Relaxed surfaces of SSr3Te2 (P-3m1)

Miller indices refer to the conventional cell with roughly a = 4.6 Å, c = 11.1 Å. A slab's termination, or an adsorbate's site, needn't be the most stable one. Unless it was free, the lattice is the bulk crystal's, which may come from another functional.

A (01-12) slab (5 S, 15 Sr and 10 Te atoms), relaxed in r2SCAN+rVV10:
30
Lattice="4.5502 0 0 0 13.7067 0 0 0 28.5588" pbc="T T F"
Te 2.275 6.973 7.586
Te 2.275 2.175 7.742
Sr 0 4.561 7.792
Sr 0 9.406 7.847
S 2.275 11.492 8.033
Sr 0 13.54 8.105
Sr 2.275 6.847 10.945
Te 0 9.22 11.036
Sr 2.275 11.617 11.02
S 0 0.021 11.111
Sr 2.275 2.104 11.131
Te 0 4.474 11.053
Sr 0 0.181 14.193
S 2.275 2.266 14.279
Te 2.275 6.735 14.258
Sr 0 9.119 14.279
Te 2.275 11.504 14.301
Sr 0 4.351 14.366
Sr 2.275 2.428 17.428
S 0 4.511 17.447
Te 0 0.057 17.506
Sr 2.275 6.622 17.538
Te 0 9.018 17.523
Sr 2.275 11.392 17.614
Sr 0 4.698 20.453
S 2.275 6.746 20.526
Sr 0 8.832 20.712
Te 2.275 2.356 20.817
Sr 0 13.678 20.767
Te 2.275 11.266 20.973
